Relaxed surfaces of Cs2IN3 (I4/mmm)

Miller indices refer to the conventional cell with roughly a = 6.0 Å, c = 9.8 Å. A slab's termination, or an adsorbate's site, needn't be the most stable one. Unless it was free, the lattice is the bulk crystal's, which may come from another functional.

A (102) slab (12 Cs, 6 I and 18 N atoms), relaxed in r2SCAN+rVV10:
36
Lattice="5.8465 0 0 0 15.5962 0 0 0 27.8169" pbc="T T F"
N 0 8.791 8.682
I 0 15.438 8.944
Cs 0 11.754 9.019
Cs 0 3.607 9.177
N 0 7.742 9.211
N 0 6.7 9.765
N 2.923 11.624 10.195
Cs 2.923 8.443 10.638
N 2.923 12.415 11.063
Cs 2.923 0.735 11.209
I 2.923 4.485 11.153
N 2.923 13.21 11.936
N 0 1.764 12.226
I 0 10.239 12.687
Cs 0 6.304 12.892
Cs 0 14.249 13
N 0 2.485 13.155
N 2.923 7.285 13.735
N 0 3.214 14.082
N 2.923 8.013 14.662
Cs 2.923 11.846 14.817
Cs 2.923 4.194 14.925
I 2.923 0.259 15.13
N 2.923 8.735 15.591
N 0 12.885 15.881
Cs 0 9.764 16.608
I 0 6.013 16.664
N 0 13.68 16.754
Cs 0 2.056 17.179
N 0 14.471 17.622
N 2.923 3.798 18.052
N 2.923 2.756 18.606
Cs 2.923 6.891 18.64
Cs 2.923 14.341 18.798
I 2.923 10.657 18.873
N 2.923 1.708 19.135
